Relaxed structures: P6222 NbSi2(0001) on P21/c As2S3(010)

5 cells of NbSi2(0001) on 2 of As2S3(010), with [1-100] along [100]; the film is strained by +2.8% and −4.1% in the plane and +0.4% along its normal. The learned potential PET-MAD placed the film on the substrate, for up to three pairs of terminations. DFT then relaxed up to 6 Å on each side of the interface, with the rest of the substrate held and the rest of the film rigid, and the same atoms of each slab alone.

The interface (32 As, 30 Nb, 48 S and 60 Si atoms), relaxed in r2SCAN+rVV10:
170
Lattice="-8.5155 0 0 -4.1694 -11.4716 0 0 0 44.8" pbc="T T F"
S -8.32 -1.748 7.125
S -4.062 -1.748 7.125
S -8.269 -6.819 7.221
S -4.011 -6.819 7.221
As -6.829 -0.158 7.802
As -2.571 -0.158 7.802
As -11.022 -8.392 7.902
As -6.764 -8.392 7.902
S -5.958 -4.296 8.125
S -1.7 -4.296 8.125
S -8.049 -10.034 8.847
S -3.792 -10.034 8.847
As -8.935 -2.654 9.104
As -4.678 -2.654 9.104
As -8.915 -5.86 9.162
As -4.657 -5.86 9.162
S -6.197 -1.087 9.75
S -1.94 -1.087 9.75
S -10.401 -7.466 9.876
S -6.143 -7.466 9.876
S -6.403 -3.988 11.933
S -2.145 -3.988 11.933
S -10.605 -10.332 12.113
S -6.347 -10.332 12.113
As -7.877 -5.584 12.663
As -3.619 -5.584 12.663
As -7.857 -8.779 12.787
As -3.599 -8.779 12.787
S -8.759 -1.402 12.93
S -4.501 -1.402 12.93
S -10.843 -7.137 13.766
S -6.585 -7.137 13.766
As -5.772 -3.043 13.909
As -1.515 -3.043 13.909
As -9.961 -11.32 14.033
As -5.704 -11.32 14.033
S -8.521 -4.596 14.583
S -4.263 -4.596 14.583
S -8.487 -9.724 14.763
S -4.229 -9.724 14.763
S -8.455 -1.748 16.738
S -4.198 -1.748 16.738
S -8.422 -6.875 16.918
S -4.164 -6.875 16.918
As -6.981 -0.152 17.468
As -2.724 -0.152 17.468
As -11.17 -8.428 17.592
As -6.912 -8.428 17.592
S -6.099 -4.334 17.735
S -1.842 -4.334 17.735
S -8.184 -10.07 18.571
S -3.926 -10.07 18.571
As -9.086 -2.692 18.714
As -4.828 -2.692 18.714
As -9.066 -5.888 18.838
As -4.808 -5.888 18.838
S -6.338 -1.14 19.388
S -2.08 -1.14 19.388
S -10.54 -7.484 19.568
S -6.282 -7.484 19.568
S -2.094 -4.009 21.546
S -6.215 -10.163 21.647
S -5.73 -3.789 21.71
S -9.891 -10.379 21.873
As -7.25 -5.184 22.078
As -11.488 -8.897 22.232
As -7.535 -8.447 22.306
As -3.393 -5.648 22.455
S -8.678 -1.344 22.494
S -10.364 -7.201 23.225
S -6.145 -6.88 23.206
As -5.567 -11.204 23.549
As -1.487 -2.952 23.455
S -3.851 -1.167 24.132
As -9.43 -10.916 24.166
S -4.025 -9.674 24.251
S -8.571 -4.511 24.255
S -7.894 -9.217 24.499
S -3.841 -4.746 24.556
As -6.298 -2.432 25.006
Si -1.194 -1.243 26.6
Si -9.813 -10.424 26.738
Si -10.904 -8.136 26.737
Si -6.792 -5.958 26.714
Si -5.576 -3.784 26.745
Nb -8.342 -3.649 26.682
Si -2.535 -3.55 26.697
Nb -4.069 -1.241 26.657
Si -7.046 -1.047 26.685
Si -6.659 -10.523 26.83
Nb -3.996 -10.303 26.772
Nb -8.265 -8.16 26.847
Si -9.842 -5.885 26.806
Nb -4.038 -5.936 26.758
Si -5.609 -8.085 26.858
Si -2.595 -1.313 28.834
Si -5.549 -1.217 28.83
Si -11.068 -10.493 28.93
Nb -8.248 -10.434 28.897
Nb -4.008 -8.141 28.937
Nb -8.296 -5.867 28.928
Si -2.58 -5.902 28.931
Si -5.511 -5.812 28.921
Si -6.896 -3.601 28.868
Nb -4.055 -3.566 28.854
Si -9.766 -3.522 28.888
Nb -8.336 -1.265 28.919
Si -5.428 -10.394 28.952
Si -6.822 -8.21 28.978
Si -9.748 -8.081 28.951
Nb -10.393 -9.299 31.137
Si -7.509 -9.312 31.147
Si -4.781 -9.294 31.148
Si -9.054 -6.99 31.148
Nb -6.155 -6.997 31.14
Si -3.253 -7.003 31.146
Si -7.534 -4.708 31.135
Si -4.799 -4.693 31.121
Nb -1.921 -4.703 31.125
Si -9.086 -2.412 31.128
Nb -6.195 -2.416 31.099
Si -3.308 -2.414 31.104
Si -7.574 -0.131 31.138
Si -4.854 -0.128 31.112
Nb -1.955 -0.128 31.119
Si -9.734 -10.485 33.326
Si -6.786 -10.407 33.331
Si -5.494 -8.19 33.326
Si -11.061 -8.113 33.331
Si -9.769 -5.896 33.326
Si -6.821 -5.818 33.331
Si -5.529 -3.602 33.326
Si -2.581 -3.524 33.331
Si -1.289 -1.307 33.326
Si -6.857 -1.23 33.331
Nb -4.003 -10.444 33.355
Nb -8.278 -8.15 33.355
Nb -4.038 -5.856 33.355
Nb -8.314 -3.561 33.355
Nb -4.074 -1.267 33.355
Si -11.041 -10.489 35.537
Nb -8.262 -10.446 35.46
Si -5.479 -10.401 35.537
Si -6.801 -8.194 35.537
Nb -4.022 -8.151 35.46
Si -9.755 -8.106 35.537
Nb -8.298 -5.857 35.46
Si -2.561 -5.9 35.537
Si -5.515 -5.812 35.537
Si -6.836 -3.606 35.537
Nb -4.058 -3.563 35.46
Si -9.79 -3.518 35.537
Nb -8.333 -1.268 35.46
Si -2.596 -1.311 35.537
Si -5.55 -1.224 35.537
Nb -10.394 -9.297 37.687
Si -7.631 -9.282 37.725
Si -4.643 -9.313 37.721
Si -8.918 -7.019 37.721
Nb -6.154 -7.002 37.687
Si -3.391 -6.988 37.725
Si -7.666 -4.694 37.725
Si -4.678 -4.725 37.721
Nb -1.914 -4.708 37.687
Si -8.954 -2.43 37.721
Nb -6.189 -2.414 37.687
Si -3.426 -2.399 37.725
Si -7.701 -0.105 37.725
Si -4.714 -0.136 37.721
Nb -1.949 -0.119 37.687

The strained slab of P6222 NbSi2(0001) alone (30 Nb and 60 Si atoms), relaxed in r2SCAN+rVV10:
90
Lattice="-8.5155 0 0 -4.1694 -11.4716 0 0 0 24" pbc="T T F"
Si -9.771 -10.415 6.461
Si -6.695 -10.444 6.461
Si -10.971 -8.15 6.461
Si -5.53 -8.121 6.461
Si -6.73 -5.856 6.461
Si -9.806 -5.827 6.461
Si -2.49 -3.561 6.461
Si -5.566 -3.532 6.461
Si -6.765 -1.267 6.461
Si -1.326 -1.238 6.461
Nb -3.975 -10.43 6.621
Nb -8.25 -8.135 6.621
Nb -4.01 -5.841 6.621
Nb -8.285 -3.547 6.621
Nb -4.045 -1.253 6.621
Si -11.016 -10.487 8.675
Nb -8.233 -10.43 8.656
Si -5.449 -10.373 8.674
Si -6.776 -8.193 8.674
Si -9.725 -8.079 8.674
Nb -3.992 -8.136 8.656
Si -2.536 -5.899 8.675
Nb -8.268 -5.842 8.656
Si -5.484 -5.785 8.674
Si -6.812 -3.604 8.675
Si -9.76 -3.49 8.674
Nb -4.028 -3.547 8.656
Nb -8.303 -1.253 8.656
Si -2.571 -1.31 8.675
Si -5.52 -1.196 8.674
Nb -10.371 -9.284 10.889
Si -7.486 -9.284 10.889
Si -4.739 -9.285 10.888
Si -9.014 -6.99 10.888
Nb -6.13 -6.989 10.889
Si -3.246 -6.989 10.889
Si -7.521 -4.695 10.889
Si -4.774 -4.696 10.888
Nb -1.89 -4.695 10.889
Si -9.049 -2.402 10.888
Nb -6.166 -2.401 10.889
Si -3.281 -2.401 10.889
Si -7.556 -0.106 10.889
Si -4.809 -0.107 10.888
Nb -1.926 -0.106 10.889
Si -9.707 -10.472 13.087
Si -6.758 -10.394 13.092
Nb -3.975 -10.432 13.116
Si -5.466 -8.178 13.087
Si -11.034 -8.1 13.092
Nb -8.251 -8.137 13.116
Si -9.742 -5.883 13.087
Si -6.794 -5.806 13.092
Nb -4.011 -5.843 13.116
Si -5.502 -3.589 13.087
Nb -8.286 -3.549 13.116
Si -2.554 -3.511 13.092
Nb -4.046 -1.254 13.116
Si -1.262 -1.295 13.087
Si -6.829 -1.217 13.092
Nb -8.235 -10.433 15.221
Nb -3.995 -8.139 15.221
Nb -8.27 -5.844 15.221
Nb -4.03 -3.55 15.221
Nb -8.306 -1.256 15.221
Si -11.013 -10.476 15.297
Si -5.452 -10.388 15.297
Si -6.773 -8.182 15.297
Si -9.727 -8.094 15.297
Si -2.533 -5.887 15.297
Si -5.487 -5.8 15.297
Si -6.809 -3.593 15.297
Si -9.763 -3.505 15.297
Si -2.569 -1.299 15.297
Si -5.523 -1.211 15.297
Nb -10.367 -9.284 17.448
Nb -6.127 -6.99 17.448
Nb -1.887 -4.696 17.448
Nb -6.162 -2.401 17.448
Nb -1.922 -0.107 17.448
Si -7.603 -9.27 17.486
Si -4.615 -9.301 17.482
Si -8.891 -7.006 17.482
Si -3.363 -6.975 17.486
Si -7.638 -4.681 17.486
Si -4.651 -4.712 17.482
Si -8.926 -2.418 17.482
Si -3.398 -2.387 17.486
Si -7.674 -0.092 17.486
Si -4.686 -0.123 17.482
